Relaxed structures from a DFT study of randomly placed interstitial O atoms in Al (Fm-3m); 2.9 per 100 lattice sites

They can include metastable forms, forms that only their symmetry keeps from distorting, and reference structures, such as a clean host or a free molecule. Many lattices were held, and may come from another functional. Learned potentials proposed many of the starting structures, and made any amorphous part.

A periodic cell (208 Al and 6 O atoms), relaxed in PBEsol with the lattice free:
214
Lattice="4.0299 -10.0481 10.1096 4.0394 -8.0474 -12.1442 14.1454 6.0428 -0.0023" pbc="T T T"
Al 18.109 -2.086 -12.057
O 11.12 -5.019 -11.127
Al 6.077 -8.042 -10.116
Al 8.103 -6.025 -10.099
Al 14.146 -4.026 -10.128
Al 18.181 -4.05 -10.116
Al 16.136 -2.012 -10.116
Al 12.215 -6.106 -10.042
Al 10.039 -3.928 -10.032
Al 16.155 0.05 -8.161
Al 6.082 -10.047 -8.122
Al 10.13 -10.031 -8.1
Al 4.069 -8.052 -8.137
Al 12.143 -8.062 -8.072
Al 8.1 -8.03 -8.103
Al 18.163 -6.066 -8.115
Al 6.073 -6.025 -8.087
Al 10.119 -6.029 -8.071
Al 14.16 -6.05 -8.08
Al 16.161 -4.06 -8.142
Al 8.085 -4.008 -8.056
Al 12.117 -4.016 -8.082
Al 14.085 -1.99 -8.148
Al 16.148 -2.001 -6.359
Al 10.114 -12.057 -6.072
Al 12.124 -10.06 -6.066
Al 8.088 -10.036 -6.086
Al 10.103 -8.051 -6.077
Al 14.138 -8.056 -6.069
Al 6.074 -8.031 -6.067
Al 18.149 -8.042 -6.098
Al 16.145 -6.053 -6.073
Al 4.071 -5.995 -6.079
Al 8.093 -6.024 -6.074
Al 12.117 -6.043 -6.059
Al 14.099 -4.051 -6.08
Al 18.222 -4.055 -6.149
Al 6.081 -4.021 -6.06
Al 10.103 -4.017 -6.06
Al 8.096 -2.001 -6.055
Al 12.098 -1.992 -6.07
Al 14.061 0.078 -6.134
Al 5.977 -12.005 -5.987
O 17.105 -2.949 -5.065
O 15.198 -1.035 -5.079
Al 16.159 -12.031 -4.087
Al 14.132 -10.055 -4.055
Al 18.17 -10.033 -4.066
Al 12.11 -8.06 -4.058
Al 16.142 -8.052 -4.058
Al 8.088 -8.043 -4.058
Al 20.174 -8.014 -4.054
Al 10.1 -6.031 -4.051
Al 8.107 -4.01 -4.054
Al 6.101 -2.025 -4.054
Al 12.112 0.008 -4.052
Al 14.158 2.032 -4.057
Al 10.121 -14.057 -4.026
Al 8.068 -12.054 -4.04
Al 12.118 -12.059 -4.045
Al 10.096 -10.061 -4.047
Al 6.045 -10.021 -4.044
Al 4.116 -7.949 -3.98
Al 14.098 -6.07 -4.039
Al 6.103 -6.007 -4.034
Al 18.125 -6.025 -4.044
Al 16.045 -4.094 -3.986
Al 4.085 -4.005 -4.033
Al 12.087 -4.043 -4.037
Al 14.046 -2.08 -3.988
Al 10.099 -1.995 -4.045
Al 8.104 0.012 -4.035
Al 16.248 0.097 -3.982
Al 16.234 -13.985 -2.119
Al 6.035 -12.069 -2.055
Al 6.083 -0.018 -2.051
Al 10.175 -16 -1.953
Al 8.077 -14.049 -2.029
Al 12.135 -14.038 -2.016
Al 10.101 -12.047 -2.02
Al 14.143 -12.032 -2.033
Al 18.186 -12.029 -2.04
Al 12.106 -10.054 -2.033
Al 8.063 -10.045 -2.042
Al 16.147 -10.033 -2.036
Al 20.188 -10.037 -2.036
Al 6.079 -8.026 -2.017
Al 10.113 -8.039 -2.047
Al 14.117 -8.047 -2.022
Al 18.158 -8.033 -2.045
Al 16.105 -6.055 -2.009
Al 4.068 -5.999 -1.981
Al 8.112 -6.001 -2.044
Al 12.106 -6.043 -2.018
Al 2.034 -4.017 -2.009
Al 6.098 -4.008 -2.012
Al 10.1 -4.014 -2.029
Al 14.098 -4.048 -1.994
Al 18.128 -3.998 -2.034
Al 4.068 -2.03 -2.032
Al 8.098 -2.003 -2.03
Al 12.096 -2.009 -2.009
Al 16.152 -1.996 -1.986
Al 10.104 0.012 -2.023
Al 14.145 0.004 -2.027
Al 12.123 2.014 -2.032
Al 14.147 4.004 -2.021
Al 5.961 -10.126 -0.081
Al 8.166 -7.952 -0.069
Al 6.005 1.944 -0.084
Al 8.081 -16.084 0.002
Al 10.099 -14.043 0.029
Al 8.068 -12.072 -0.007
Al 12.097 -12.02 0.009
Al 16.124 -12.033 -0.022
Al 10.106 -10.033 0.004
Al 14.122 -10.033 -0.006
Al 18.156 -10.036 -0.032
Al 4.02 -8.042 0.009
Al 12.115 -8.04 -0.001
Al 16.121 -8.039 -0.01
Al 20.195 -8.022 -0.036
Al 6.08 -5.999 0.024
Al 10.121 -6.007 -0.005
Al 14.115 -6.043 0.005
Al 18.138 -6.041 -0.028
Al 4.052 -4.002 0.005
Al 8.101 -4.002 -0.003
Al 12.114 -4.026 0.005
Al 16.132 -4.03 -0.007
Al 2.015 -2.025 0.003
Al 6.073 -2.003 -0.01
Al 10.097 -2.006 0.002
Al 14.126 -2.017 -0.011
Al 4.051 -0.01 -0.021
Al 8.087 -0.008 -0.002
Al 12.111 0.001 -0.024
Al 16.162 0.014 -0.008
Al 10.108 2.008 -0.008
Al 14.135 2 -0.014
Al 12.111 4 0
O 7.067 -9.049 1.002
Al 8.079 -14.078 2.011
Al 6.058 -12.083 1.999
Al 10.118 -12.063 2.043
Al 14.122 -12.026 2.042
Al 12.115 -10.036 2.03
Al 16.117 -10.025 1.999
Al 10.113 -8.037 2.023
Al 14.117 -8.028 2.015
Al 18.156 -8.01 1.991
Al 4.022 -5.999 2.004
Al 8.083 -6.005 2.025
Al 12.106 -6.028 2.026
Al 16.135 -6.023 2.006
Al 2.02 -4.026 2.003
Al 6.091 -3.99 2.011
Al 10.1 -4.013 2.026
Al 14.12 -4.031 2.008
Al 18.159 -4.012 2.003
Al 4.061 -1.978 1.99
Al 8.096 -2.011 2.026
Al 12.109 -2.02 2.012
Al 16.137 -2.028 1.993
Al 6.077 -0.001 2.019
Al 10.124 -0.026 2.024
Al 14.115 -0.009 1.987
Al 12.12 1.991 2.007
Al 8.155 -10.127 2.101
Al 5.983 -7.961 2.1
Al 6.051 -14.055 4.031
Al 6.06 -10.058 4.04
Al 14.128 -10.029 4.046
Al 4.005 -8.061 4.046
Al 12.112 -8.028 4.044
Al 16.129 -8.004 4.024
Al 10.092 -6.028 4.045
Al 14.124 -6.012 4.045
Al 18.178 -6.013 4.026
Al 12.1 -4.021 4.041
Al 16.149 -4.027 4.028
Al 4.119 -3.93 3.968
Al 10.105 -2.013 4.049
Al 14.098 -2.028 4.021
Al 16.071 -0.067 3.95
Al 12.116 -0.01 4.039
Al 8.098 -12.098 4.053
Al 10.134 -10.058 4.061
Al 8.074 -8.051 4.061
Al 6.08 -5.993 4.067
Al 8.083 -4.013 4.053
O 3.016 -5.025 5.044
Al 6.066 -12.082 6.039
Al 8.106 -10.076 6.04
Al 14.132 -4.006 6.049
Al 18.179 -4.023 6.041
Al 16.127 -2.012 6.033
Al 6.068 -8.071 6.059
Al 10.102 -8.035 6.059
Al 14.134 -8.017 6.07
Al 4.128 -6.085 6.13
Al 8.081 -6.026 6.074
Al 12.114 -6.016 6.057
Al 16.16 -6.011 6.051
Al 10.093 -4.011 6.072
Al 12.113 -2.001 6.058
Al 6.131 -10.14 8.002
Al 3.935 -7.988 8.025
Al 8.078 -8.049 8.071
Al 12.116 -8.021 8.072
Al 10.105 -6.018 8.071
Al 14.156 -6.014 8.059
Al 16.139 -4.005 8.086
O 5.053 -9.052 9.105

A periodic cell (208 Al and 6 O atoms), relaxed in PBEsol with the lattice free:
214
Lattice="4.0825 -8.0554 -12.0978 -12.1081 4.0893 -8.0597 8.0535 12.1043 -4.084" pbc="T T T"
Al -4.029 2.064 -22.165
Al -2.035 4.015 -22.105
Al 0.113 6.195 -22.14
Al -6.02 -1.959 -20.155
Al -4.012 0.052 -20.163
Al -1.99 2.049 -20.155
Al 0.028 4.096 -20.171
Al -1.983 6.111 -20.169
Al 2.058 6.111 -20.187
Al 0.029 8.15 -20.182
Al -4.027 4.091 -20.142
Al -4.009 -1.958 -18.162
Al -1.991 0.046 -18.172
Al 2.042 0.051 -18.172
Al 0.027 2.072 -18.181
Al 4.036 2.068 -18.201
Al -1.99 4.089 -18.166
Al 2.047 4.092 -18.189
Al 6.044 4.061 -18.212
Al -4.014 6.106 -18.171
Al 0.021 6.117 -18.186
Al 4.042 6.089 -18.204
Al -1.995 8.13 -18.181
Al 2.02 8.124 -18.194
Al 0.015 10.148 -18.187
Al -5.994 -3.953 -18.138
Al -8.025 -1.944 -18.14
Al -6.022 0.062 -18.144
Al -4.017 2.066 -18.145
Al -0.038 -3.901 -16.228
Al -2.014 -1.973 -16.175
Al 4.058 0.034 -16.164
Al -4.041 0.052 -16.165
Al 0.031 0.057 -16.166
Al 6.07 2.037 -16.189
Al -1.983 2.067 -16.163
Al 2.071 2.068 -16.18
Al -4.007 4.087 -16.15
Al 0.034 4.106 -16.182
Al 4.049 4.077 -16.191
Al 8.091 4.058 -16.182
Al -6.028 6.104 -16.16
Al -1.991 6.101 -16.159
Al 2.021 6.112 -16.206
Al 6.043 6.07 -16.186
Al -3.998 8.113 -16.176
Al 0.012 8.126 -16.178
Al 4.044 8.104 -16.224
Al -1.987 10.137 -16.174
Al 2.022 10.141 -16.204
Al -1.996 -6.001 -16.142
Al -4.008 -3.981 -16.138
Al -6.027 -1.957 -16.135
Al 2.042 -1.955 -16.144
Al -8.043 0.063 -16.124
Al -6.024 2.082 -16.129
O 1.04 -4.99 -15.129
Al -2.072 -0.039 -14.209
Al 0.109 2.139 -14.207
Al 6.148 3.969 -14.221
Al 2.041 4.091 -14.151
Al 10.135 4.061 -14.16
Al 0.001 6.104 -14.153
Al 3.975 6.152 -14.223
Al -6.017 8.101 -14.154
Al -2.001 8.103 -14.157
Al 2.003 8.109 -14.162
Al 6.08 8.087 -14.16
Al -4.007 10.113 -14.181
Al -0.014 10.127 -14.158
Al -2.002 12.154 -14.194
Al -0.046 -6.095 -14.053
Al -2.004 -4.007 -14.135
Al -4.031 -1.986 -14.145
Al 0.037 -1.979 -14.126
Al 4.078 -1.982 -14.094
Al 2.068 0.046 -14.114
Al 6.085 0.007 -14.117
Al -10.05 0.065 -14.109
Al -6.036 0.061 -14.127
Al 4.077 2.023 -14.137
Al 8.116 2.033 -14.111
Al -8.05 2.091 -14.121
Al -4.029 2.074 -14.119
Al -6.032 4.098 -14.128
Al -1.996 4.087 -14.136
Al -4.006 6.097 -14.145
Al 8.11 6.052 -14.141
Al 2.138 -3.93 -14.026
O 3.017 11.133 -13.155
O -0.976 1.041 -13.12
O 5.06 5.053 -13.131
Al -3.947 12.07 -12.218
Al -2.015 14.172 -12.151
Al 4.083 -8.031 -12.099
Al 2.058 -6.024 -12.087
Al 0.041 -4.03 -12.078
Al 4.099 -4.019 -12.066
Al -1.969 -2.018 -12.125
Al 2.079 -1.993 -12.055
Al 6.086 -2.014 -12.084
Al -4.03 0.041 -12.118
Al 4.076 0.011 -12.094
Al -8.066 0.059 -12.126
Al 2.031 2.016 -12.099
Al 6.078 2.011 -12.113
Al -10.07 2.083 -12.105
Al -6.048 2.099 -12.123
Al 8.119 4.048 -12.124
Al -8.067 4.103 -12.113
Al -4.041 4.101 -12.1
Al -0.002 4.077 -12.109
Al -6.053 6.112 -12.118
Al -2.019 6.09 -12.114
Al 2.01 6.058 -12.127
Al 6.154 6.149 -12.054
Al 10.126 6.059 -12.131
Al -4.027 8.099 -12.136
Al -0.022 8.072 -12.126
Al 4.042 8.098 -12.147
Al 8.112 8.103 -12.122
Al 1.932 10.037 -12.066
Al -6.036 10.119 -12.132
Al -2.007 10.096 -12.147
Al -0.019 12.141 -12.15
Al 0.095 -0.056 -12.016
Al -2.077 2.123 -12.026
Al 3.967 3.971 -12.039
O -5.05 13.153 -11.133
Al -3.939 -2.054 -10.161
Al -6.119 0.131 -10.155
Al 2.065 -4.022 -10.056
Al 0.047 -2.023 -10.052
Al 4.076 -2.006 -10.067
Al -1.983 0.032 -10.068
Al 6.075 0.011 -10.082
Al 0.009 2.036 -10.064
Al 4.045 2.003 -10.08
Al -8.086 2.093 -10.094
Al -4.052 2.085 -10.065
Al 2.003 4.043 -10.07
Al 6.079 4.038 -10.099
Al -10.097 4.096 -10.083
Al -6.062 4.106 -10.081
Al -2.019 4.097 -10.069
Al -8.079 6.11 -10.087
Al -4.045 6.104 -10.094
Al -0.006 6.069 -10.089
Al 4.044 6.064 -10.102
Al 8.126 6.067 -10.1
Al -6.067 8.107 -10.098
Al -2.038 8.097 -10.109
Al 2.008 8.069 -10.109
Al 6.072 8.112 -10.106
Al -4.051 10.112 -10.12
Al -0.042 10.114 -10.108
Al 4.021 10.118 -10.112
Al -2.014 12.14 -10.129
Al 2.002 12.14 -10.12
Al -0.007 14.166 -10.136
Al 2.058 0.012 -10.048
Al -1.975 -1.991 -8.069
Al 2.062 -2.007 -8.053
Al 0.034 0.018 -8.059
Al 4.06 0.006 -8.068
Al 2.033 2.031 -8.084
Al -6.058 2.082 -8.069
Al -1.984 2.073 -8.063
Al 4.057 4.018 -8.106
Al -8.082 4.089 -8.075
Al -4.046 4.099 -8.078
Al 0.01 4.066 -8.076
Al -6.073 6.103 -8.083
Al -2.024 6.093 -8.078
Al 2.018 6.065 -8.104
Al 6.098 6.055 -8.12
Al -4.057 8.113 -8.094
Al -0.039 8.096 -8.116
Al 4.031 8.082 -8.126
Al 8.092 8.08 -8.121
Al -2.048 10.125 -8.099
Al 1.985 10.133 -8.135
Al 6.051 10.1 -8.126
Al -0.029 12.138 -8.122
Al 4.016 12.121 -8.123
Al -3.947 0.119 -7.984
Al 4.131 5.978 -6.165
Al 1.938 8.153 -6.174
Al -1.976 0.005 -6.052
Al 2.045 0.01 -6.065
Al 0.033 2.041 -6.076
Al 4.054 2.022 -6.073
Al -4.033 2.084 -6.054
Al 2.027 4.033 -6.069
Al -6.089 4.084 -6.084
Al -2.017 4.07 -6.071
Al -4.053 6.112 -6.092
Al -0.019 6.079 -6.066
Al 6.081 8.073 -6.117
Al 3.997 10.108 -6.128
Al 8.066 10.092 -6.124
Al 6.035 12.118 -6.139
Al 0.033 -1.999 -6.05
O 3.038 7.066 -5.079
Al 5.986 10.176 -4.164
Al -1.941 1.975 -4.117
Al 4.036 4.027 -4.055
Al 0.035 -0.003 -4.042
Al 2.027 2.015 -4.044
Al -0.004 4.033 -4.034
Al 1.941 5.986 -3.976
Al 4.072 8.168 -3.967
Al 0.008 2.021 -2.023
Al 2.008 4.011 -2.006

A periodic cell (208 Al and 6 O atoms), relaxed in PBEsol with the lattice free:
214
Lattice="-0.0108 8.0748 12.0894 -0.0067 -12.1106 8.0585 16.1551 -0.0004 -0.0141" pbc="T T T"
Al 0.01 -2.022 2.023
Al 4.057 -2.023 2.003
Al 8.066 -2.014 2.014
Al 12.098 -2.031 1.992
Al 2.047 -0.028 1.982
Al 6.08 -0.009 1.991
Al 10.081 -0.008 1.99
Al 14.138 -0.009 1.988
Al 12.089 -0.032 3.947
Al 2.143 1.927 3.938
Al 8.042 -4.05 4.017
Al 12.085 -4.054 4.005
Al 4.029 -4.034 4.019
Al 16.141 -4.04 3.991
Al 14.125 -2.063 3.969
Al 2.03 -2.025 4.006
Al 6.064 -2.033 4.011
Al 10.066 -2.034 3.995
Al 0.012 -0.014 4.011
Al 4.075 -0.03 4.007
Al 8.069 -0.002 4.017
Al 6.087 2.02 4.015
Al 10.091 2.026 3.992
Al 14.16 2.01 3.991
O 1.089 3.104 4.972
Al 14.055 -0.139 5.91
Al 12.158 1.969 5.929
Al 2.019 -8.066 6.011
Al 6.075 -8.081 6.009
Al 10.085 -8.081 6.022
Al 14.132 -8.069 6.019
Al 4.038 -6.054 6.021
Al 8.054 -6.068 6.023
Al 12.093 -6.059 6.022
Al 16.122 -6.05 5.995
Al 6.04 -4.057 6.027
Al 10.052 -4.075 6.003
Al 14.106 -4.05 6.009
Al 2.01 -4.025 6.006
Al 12.067 -2.066 5.993
Al 16.139 -2.06 6.01
Al 4.036 -2.029 6.029
Al 8.036 -2.03 6.013
Al 2.038 -0.015 6.03
Al 6.06 -0.009 6.028
Al 10.061 -0.015 6.018
Al 0.011 1.992 6.032
Al 4.083 2.021 6.021
Al 8.053 2.022 6.034
Al 14.143 4.022 6.022
O 11.083 3.062 7.046
O 15.091 0.899 7.096
Al 12.124 0.067 7.946
Al 2.036 -10.108 8.035
Al 6.09 -10.124 8.026
Al 10.091 -10.094 8.041
Al 14.133 -10.086 8.032
Al 4.128 -8.154 7.973
Al 8.086 -8.074 8.041
Al 12.095 -8.068 8.029
Al 16.13 -8.067 8.016
Al 10.07 -6.063 8.035
Al 1.935 -5.977 7.959
Al 14.109 -6.045 8.022
Al 8.032 -4.061 8.039
Al 12.091 -4.063 8.034
Al 16.128 -4.033 8.023
Al 9.997 -2.11 7.961
Al 14.115 -2.063 8.044
Al 0.118 3.941 8.02
Al 0.015 -12.086 8.07
Al 12.104 -12.095 8.058
Al 6.06 -6.066 8.05
Al 4.046 -4.035 8.056
Al 2.046 -2.043 8.06
Al 6.038 -2.032 8.055
Al 4.051 -0.01 8.055
Al 8.018 -0.03 8.065
Al 2.068 1.977 8.05
Al 6.045 2.018 8.063
Al 9.977 1.968 8.128
Al 4.084 4.045 8.09
Al 8.044 4.042 8.063
Al 0.09 -0.131 8.176
Al 14.046 2.069 8.15
Al 12.125 4.159 8.163
O 15.148 5.038 9.048
O 3.032 -7.054 9.06
O 11.09 -1.026 9.064
Al 4.079 -10.118 10.027
Al 12.105 -10.091 10.042
Al 16.133 -10.115 10.022
Al 6.073 -8.068 10.047
Al 14.09 -8.06 10.019
Al 16.131 -6.032 10.024
Al 10.071 -4.047 10.049
Al 8.068 -10.092 10.054
Al 1.928 -8.168 10.085
Al 10.081 -8.069 10.05
Al 12.094 -6.054 10.051
Al 8.071 -6.037 10.054
Al 14.14 -4.059 10.064
Al 2.029 -4.023 10.081
Al 6.081 -4.011 10.08
Al 0.009 -2.055 10.106
Al 4.046 -2.014 10.084
Al 8.046 -2.016 10.077
Al 2.045 -0.01 10.112
Al 6.025 -0.006 10.085
Al 14.125 -0.032 10.107
Al 4.03 2.014 10.08
Al 8.007 2.04 10.119
Al 12.031 2.03 10.135
Al 16.141 1.988 10.099
Al 2.048 4.033 10.083
Al 6.051 4.047 10.098
Al 10.05 4.057 10.109
Al 0.078 6.146 10.149
Al 4.056 6.067 10.086
Al 8.068 6.064 10.073
Al 12.104 6.095 10.108
Al 4.126 -5.966 10.151
Al 12.184 -2.104 10.153
Al 9.982 0.059 10.164
Al 14.057 3.989 10.197
Al 16.056 -7.975 11.971
Al 10.067 -6.016 12.047
Al 4.091 -8.059 12.086
Al 8.044 -8.058 12.054
Al 12.098 -8.069 12.051
Al 2.038 -6.013 12.104
Al 6.085 -6.027 12.097
Al 14.102 -6.031 12.065
Al -0.002 -4.031 12.103
Al 4.052 -4.002 12.12
Al 8.067 -4.009 12.083
Al 12.092 -4.036 12.092
Al 2.026 -2.021 12.112
Al 6.061 -2.006 12.1
Al 10.08 -2.016 12.1
Al 14.152 -2.027 12.109
Al -0.007 -0.007 12.123
Al 4.032 0.001 12.105
Al 8.021 0.001 12.123
Al 12.079 -0.01 12.117
Al 2.022 2.018 12.1
Al 6.027 2.025 12.115
Al 10.038 2.036 12.141
Al 14.105 1.993 12.121
Al -0.008 4.035 12.119
Al 4.025 4.034 12.096
Al 8.045 4.044 12.101
Al 12.061 4.031 12.13
Al 2.042 6.053 12.1
Al 6.052 6.063 12.091
Al 10.076 6.058 12.09
Al 14.135 6.066 12.115
Al 4.064 8.066 12.077
Al 8.071 8.07 12.08
Al 9.991 -7.968 14.006
Al 6.07 -8.059 14.095
Al -0.002 -6.024 14.086
Al 4.075 -6.01 14.115
Al 8.048 -6.013 14.105
Al 12.077 -6.019 14.085
Al 2.029 -4.015 14.111
Al 6.07 -3.998 14.102
Al 10.071 -4.003 14.091
Al 14.12 -4.016 14.079
Al -0.001 -2.019 14.117
Al 4.032 -2.008 14.115
Al 8.059 -2.013 14.099
Al 12.09 -2.014 14.107
Al 2.011 0.004 14.111
Al 6.038 0.013 14.119
Al 10.069 -0.003 14.113
Al 14.119 -0.017 14.108
Al -0.01 2.009 14.115
Al 4.022 2.024 14.108
Al 8.035 2.022 14.115
Al 12.08 2.001 14.108
Al 2.015 4.041 14.105
Al 6.039 4.038 14.107
Al 10.056 4.037 14.114
Al 14.116 4.015 14.09
Al 2.169 -7.973 14.168
Al 14.064 -5.945 16.034
Al 2.048 -6.036 16.146
Al 6.062 -6.034 16.122
Al 10.062 -6.012 16.122
Al 0.001 -4.012 16.135
Al 4.044 -4.023 16.124
Al 8.065 -4.023 16.111
Al 12.081 -3.993 16.11
Al 2.017 -2.009 16.128
Al 6.058 -2.012 16.112
Al 10.072 -2.007 16.116
Al 14.116 -2.003 16.116
Al -0.011 0.008 16.121
Al 4.031 0.007 16.11
Al 8.059 -0.004 16.105
Al 12.086 -0.004 16.108
Al 2.002 2.02 16.1
Al 6.038 2.011 16.117
Al 10.067 2.007 16.103
Al 14.115 2.017 16.098
Al 2.045 -4.011 18.145
Al 6.061 -4.038 18.127
Al 10.087 -4.016 18.133
Al 14.136 -4.006 18.127
Al -0.006 -2 18.138
Al 4.053 -2.028 18.11
Al 8.07 -2.022 18.122
Al 12.09 -2.014 18.117
